Relaxed point defects in KAu5 (P6/mmm)

Each is one defect in a periodic cell, named by the atoms that it adds and removes. Nearby atoms may have rearranged, and its site needn't be the most stable one. Unless it was free, the lattice is the bulk crystal's, which may come from another functional.

One K vacancy (Au45K8), relaxed in r2SCAN:
53
Lattice="0 9.9406 0 8.6088 -4.9703 0 0 0 -13.4946" pbc="T T T"
Au 4.304 -2.485 -11.299
Au 4.304 2.485 -11.299
Au 0 4.97 -11.299
Au 7.164 -2.468 -11.232
Au 2.889 0 -11.232
Au 1.444 2.502 -11.232
Au 7.164 2.468 -11.232
Au 5.72 4.97 -11.232
Au 1.444 7.439 -11.232
K 0 0 -9.072
Au 5.736 -3.312 -9.001
Au 2.873 -1.659 -9.001
K 5.739 0 -9.02
Au 2.873 1.659 -9.001
Au 0 3.317 -9.001
Au 5.736 3.312 -9.001
K 2.87 4.97 -9.02
Au 0 6.623 -9.001
Au 4.304 -2.485 -6.747
Au 7.17 -2.478 -6.747
Au 2.877 0 -6.747
Au 1.439 2.492 -6.747
Au 4.304 2.485 -6.747
Au 7.17 2.478 -6.747
Au 0 4.97 -6.747
Au 5.731 4.97 -6.747
Au 1.439 7.449 -6.747
Au 5.736 -3.312 -4.494
Au 2.873 -1.659 -4.494
K 5.739 0 -4.474
Au 2.873 1.659 -4.494
Au 0 3.317 -4.494
Au 5.736 3.312 -4.494
K 2.87 4.97 -4.474
Au 0 6.623 -4.494
K 0 0 -4.423
Au 7.164 -2.468 -2.263
Au 2.889 0 -2.263
Au 1.444 2.502 -2.263
Au 7.164 2.468 -2.263
Au 5.72 4.97 -2.263
Au 1.444 7.439 -2.263
Au 4.304 -2.485 -2.195
Au 4.304 2.485 -2.195
Au 0 4.97 -2.195
Au 5.861 -3.384 0
Au 2.748 -1.586 0
K 5.739 0 0
Au 2.748 1.586 0
Au 0 3.173 0
Au 5.861 3.384 0
K 2.87 4.97 0
Au 0 6.768 0

One Au vacancy (Au44K9), relaxed in r2SCAN:
53
Lattice="0 9.9406 0 8.6088 -4.9703 0 0 0 -13.4946" pbc="T T T"
Au 7.207 -2.466 -11.287
Au 1.401 2.504 -11.287
Au 0 4.932 -11.287
Au 4.316 -2.479 -11.248
Au 2.858 0.007 -11.248
Au 4.292 2.491 -11.248
Au 7.175 2.472 -11.248
Au 5.75 4.978 -11.248
Au 1.434 7.442 -11.248
Au 2.87 -1.657 -9.002
K 0 0.008 -9.015
K 5.746 -0.004 -9.015
Au 2.879 1.651 -9
Au 0 3.314 -9.011
Au 5.739 3.314 -9.002
K 2.863 4.967 -9.015
Au 0 6.638 -9
Au 5.73 6.622 -9
Au 4.314 -2.471 -6.747
Au 7.178 -2.483 -6.747
Au 2.853 0.001 -6.747
Au 1.431 2.487 -6.747
Au 4.295 2.499 -6.747
Au 7.167 2.47 -6.747
Au 0 4.966 -6.747
Au 5.756 4.971 -6.747
Au 1.442 7.44 -6.747
Au 2.87 -1.657 -4.493
K 0 0.008 -4.48
K 5.746 -0.004 -4.48
Au 2.879 1.651 -4.494
Au 0 3.314 -4.483
Au 5.739 3.314 -4.493
K 2.863 4.967 -4.48
Au 0 6.638 -4.494
Au 5.73 6.622 -4.494
Au 4.316 -2.479 -2.247
Au 7.207 -2.466 -2.208
Au 2.858 0.007 -2.247
Au 1.401 2.504 -2.208
Au 4.292 2.491 -2.247
Au 7.175 2.472 -2.247
Au 0 4.932 -2.208
Au 5.75 4.978 -2.247
Au 1.434 7.442 -2.247
Au 2.87 -1.657 0
K 5.836 -0.056 0
K 0 0.111 0
Au 2.875 1.654 0
Au 5.739 3.314 0
K 2.773 4.915 0
Au 0 6.633 0
Au 5.734 6.624 0
